Relaxed structures: InS

In a sheet of InS, one In atom in 18 was replaced by Ga, Ge or Sn. All runs used one cell of 36 atoms, in which the atoms and the in-plane lattice relaxed.

A sheet of InS, relaxed in r2SCAN:
36
Lattice="11.6634 0 0 -5.8317 10.1008 0 0 0 18.1918" pbc="T T F"
S 0 2.245 6.53
S 3.888 2.245 6.53
S 7.776 2.245 6.53
S -1.944 5.612 6.53
S 1.944 5.612 6.53
S 5.832 5.612 6.53
S -3.888 8.979 6.53
S 0 8.979 6.53
S 3.888 8.979 6.53
In 0 0 7.696
In 3.888 0 7.696
In 7.776 0 7.696
In -1.944 3.367 7.696
In 1.944 3.367 7.696
In 5.832 3.367 7.696
In -3.888 6.734 7.696
In 0 6.734 7.696
In 3.888 6.734 7.696
In 0 0 10.496
In 3.888 0 10.496
In 7.776 0 10.496
In -1.944 3.367 10.496
In 1.944 3.367 10.496
In 5.832 3.367 10.496
In -3.888 6.734 10.496
In 0 6.734 10.496
In 3.888 6.734 10.496
S 1.944 1.122 11.661
S 5.832 1.122 11.661
S 9.72 1.122 11.661
S 0 4.489 11.661
S 3.888 4.489 11.661
S 7.776 4.489 11.661
S -1.944 7.856 11.661
S 1.944 7.856 11.661
S 5.832 7.856 11.661

A sheet of InS, relaxed in PBEsol:
36
Lattice="11.5538 0 0 -5.7769 10.0059 0 0 0 18.1918" pbc="T T F"
S 0 2.224 6.522
S 3.851 2.224 6.522
S 7.703 2.224 6.522
S -1.926 5.559 6.522
S 1.926 5.559 6.522
S 5.777 5.559 6.522
S -3.851 8.894 6.522
S 0 8.894 6.522
S 3.851 8.894 6.522
In 0 0 7.707
In 3.851 0 7.707
In 7.703 0 7.707
In -1.926 3.335 7.707
In 1.926 3.335 7.707
In 5.777 3.335 7.707
In -3.851 6.671 7.707
In 0 6.671 7.707
In 3.851 6.671 7.707
In 0 0 10.485
In 3.851 0 10.485
In 7.703 0 10.485
In -1.926 3.335 10.485
In 1.926 3.335 10.485
In 5.777 3.335 10.485
In -3.851 6.671 10.485
In 0 6.671 10.485
In 3.851 6.671 10.485
S 1.926 1.112 11.669
S 5.777 1.112 11.669
S 9.628 1.112 11.669
S 0 4.447 11.669
S 3.851 4.447 11.669
S 7.703 4.447 11.669
S -1.926 7.782 11.669
S 1.926 7.782 11.669
S 5.777 7.782 11.669

Ga substituting for In in a sheet of InS, 1 in 18, relaxed in r2SCAN:
36
Lattice="11.6145 0 0 -5.8073 10.0585 0 0 0 18.1918" pbc="T T F"
S 3.872 2.236 6.521
S 7.742 2.236 6.521
S -1.933 5.589 6.511
S 1.933 5.589 6.511
S 5.807 5.587 6.521
S 0 8.938 6.511
S 0 2.196 6.585
S -3.906 8.961 6.585
S 3.906 8.961 6.585
In 3.878 0 7.695
In 7.736 0 7.695
In -1.939 3.359 7.695
In 1.939 3.359 7.695
In 5.807 3.353 7.696
In -3.868 6.7 7.695
In 0 6.706 7.691
In 3.868 6.7 7.695
In 0 0 7.861
Ga 0 0 10.514
In -1.923 3.352 10.489
In 1.923 3.352 10.489
In 5.807 3.353 10.495
In -3.866 6.717 10.489
In 0 6.706 10.494
In 3.866 6.717 10.489
In -1.943 10.048 10.489
In 1.943 10.048 10.489
S 1.818 1.05 11.566
S 9.796 1.05 11.566
S 5.807 7.959 11.566
S 5.807 1.116 11.673
S 0 4.473 11.677
S 3.87 4.471 11.673
S 7.744 4.471 11.673
S -1.934 7.822 11.677
S 1.934 7.822 11.677

Ga substituting for In in a sheet of InS, 1 in 18, relaxed in PBEsol:
36
Lattice="11.5066 0 0 -5.7533 9.965 0 0 0 18.1918" pbc="T T F"
S 3.836 2.215 6.514
S 7.67 2.215 6.514
S -1.915 5.538 6.502
S 1.915 5.538 6.502
S 5.753 5.535 6.514
S 0 8.855 6.502
S 0 2.173 6.576
S -3.871 8.878 6.576
S 3.871 8.878 6.576
In 3.843 0 7.705
In 7.663 0 7.705
In -1.921 3.328 7.705
In 1.921 3.328 7.705
In 5.753 3.322 7.707
In -3.832 6.637 7.705
In 0 6.643 7.701
In 3.832 6.637 7.705
In 0 0 7.87
Ga 0 0 10.504
In -1.907 3.321 10.479
In 1.907 3.321 10.479
In 5.753 3.322 10.484
In 0 6.643 10.482
In -3.83 6.653 10.479
In 3.83 6.653 10.479
In -1.923 9.956 10.479
In 1.923 9.956 10.479
S 1.804 1.041 11.576
S 9.703 1.041 11.576
S 5.753 7.882 11.576
S 5.753 1.106 11.681
S 0 4.432 11.684
S 3.835 4.429 11.681
S 7.672 4.429 11.681
S -1.915 7.749 11.684
S 1.915 7.749 11.684

Ge substituting for In in a sheet of InS, 1 in 18, spin-polarized, relaxed in r2SCAN:
36
Lattice="11.6687 0 0 -5.8343 10.1054 0 0 0 18.1918" pbc="T T F"
S 3.892 2.247 6.534
S 7.777 2.247 6.534
S 0 2.261 6.536
S -1.943 5.615 6.535
S 1.943 5.615 6.535
S 5.834 5.612 6.534
S -3.876 8.975 6.536
S 0 8.981 6.535
S 3.876 8.975 6.536
In 0 0 7.718
In 3.891 0.001 7.692
In 7.778 0.001 7.692
In -1.946 3.369 7.692
In 1.946 3.369 7.692
In 5.834 3.368 7.703
In -3.89 6.735 7.692
In 0 6.737 7.699
In 3.89 6.735 7.692
In -1.941 3.378 10.49
In 1.941 3.378 10.49
In 5.834 3.368 10.504
In -3.88 6.736 10.49
In 0 6.737 10.502
In 3.88 6.736 10.49
In -1.939 10.097 10.49
In 1.939 10.097 10.49
Ge 0 0 10.575
S 1.874 1.082 11.607
S 9.795 1.082 11.607
S 5.834 7.942 11.607
S 5.834 1.124 11.673
S 0 4.489 11.669
S 3.89 4.491 11.673
S 7.778 4.491 11.673
S -1.947 7.861 11.669
S 1.947 7.861 11.669

Ge substituting for In in a sheet of InS, 1 in 18, spin-polarized, relaxed in PBEsol:
36
Lattice="11.5652 0 0 -5.7826 10.0158 0 0 0 18.1918" pbc="T T F"
S 0 2.238 6.538
S 3.859 2.228 6.529
S 7.707 2.228 6.529
S -1.926 5.565 6.524
S 1.926 5.565 6.524
S 5.783 5.56 6.529
S -3.844 8.897 6.538
S 0 8.901 6.524
S 3.844 8.897 6.538
In 0 0 7.734
In 3.861 0.002 7.704
In 7.704 0.002 7.704
In 1.932 3.343 7.704
In 5.783 3.339 7.717
In 9.633 3.343 7.704
In 0 6.677 7.708
In 3.854 6.671 7.704
In 7.711 6.671 7.704
Ge 0 0 10.55
In 5.783 3.339 10.497
In -1.926 3.352 10.48
In 1.926 3.352 10.48
In -3.842 6.672 10.48
In 0 6.677 10.49
In 3.842 6.672 10.48
In -1.916 10.008 10.48
In 1.916 10.008 10.48
S 1.852 1.069 11.601
S 9.713 1.069 11.601
S 5.783 7.877 11.601
S 5.783 1.115 11.685
S 0 4.45 11.675
S 3.857 4.45 11.685
S 7.708 4.45 11.685
S -1.929 7.791 11.675
S 1.929 7.791 11.675

Sn substituting for In in a sheet of InS, 1 in 18, spin-polarized, relaxed in r2SCAN:
36
Lattice="11.7183 0 0 -5.8592 10.1484 0 0 0 18.1918" pbc="T T F"
S 0 2.315 6.482
S 3.906 2.255 6.542
S 7.813 2.255 6.542
S 5.859 5.638 6.542
S -3.854 8.991 6.482
S 3.854 8.991 6.482
S -1.953 5.638 6.557
S 1.953 5.638 6.557
S 0 9.021 6.557
In 0 0 7.553
In -1.948 3.377 7.689
In 1.948 3.377 7.689
In 5.859 3.383 7.695
In -3.909 6.773 7.689
In 0 6.766 7.706
In 3.909 6.773 7.689
In -1.961 10.147 7.689
In 1.961 10.147 7.689
In -1.956 3.394 10.494
In 1.956 3.394 10.494
In 5.859 3.383 10.495
In -3.898 6.757 10.494
In 0 6.766 10.507
In 3.898 6.757 10.494
In -1.942 10.145 10.494
In 1.942 10.145 10.494
Sn 0 0 10.587
S 5.859 1.129 11.654
S 1.999 1.154 11.707
S 9.72 1.154 11.707
S 0 4.506 11.659
S 3.908 4.51 11.654
S 7.811 4.51 11.654
S 5.859 7.841 11.707
S -1.957 7.895 11.659
S 1.957 7.895 11.659

Sn substituting for In in a sheet of InS, 1 in 18, spin-polarized, relaxed in PBEsol:
36
Lattice="11.6131 0 0 -5.8065 10.0572 0 0 0 18.1918" pbc="T T F"
S 3.872 2.235 6.537
S 7.741 2.235 6.537
S 0 2.294 6.485
S -1.936 5.587 6.547
S 1.936 5.587 6.547
S 5.807 5.586 6.537
S -3.82 8.91 6.485
S 0 8.94 6.547
S 3.82 8.91 6.485
In 0 0 7.567
In 3.867 0 7.702
In 7.746 0 7.702
In -1.934 3.349 7.702
In 1.934 3.349 7.702
In 5.807 3.352 7.71
In -3.873 6.708 7.702
In 0 6.705 7.715
In 3.873 6.708 7.702
In -1.939 3.368 10.484
In 1.939 3.368 10.484
In 5.807 3.352 10.489
In -3.859 6.694 10.484
In 0 6.705 10.495
In 3.859 6.694 10.484
In -1.92 10.053 10.484
In 1.92 10.053 10.484
Sn 0 0 10.557
S 1.975 1.14 11.7
S 5.807 1.12 11.666
S 9.638 1.14 11.7
S 0 4.467 11.667
S 3.873 4.469 11.666
S 7.74 4.469 11.666
S -1.938 7.824 11.667
S 1.938 7.824 11.667
S 5.807 7.776 11.7
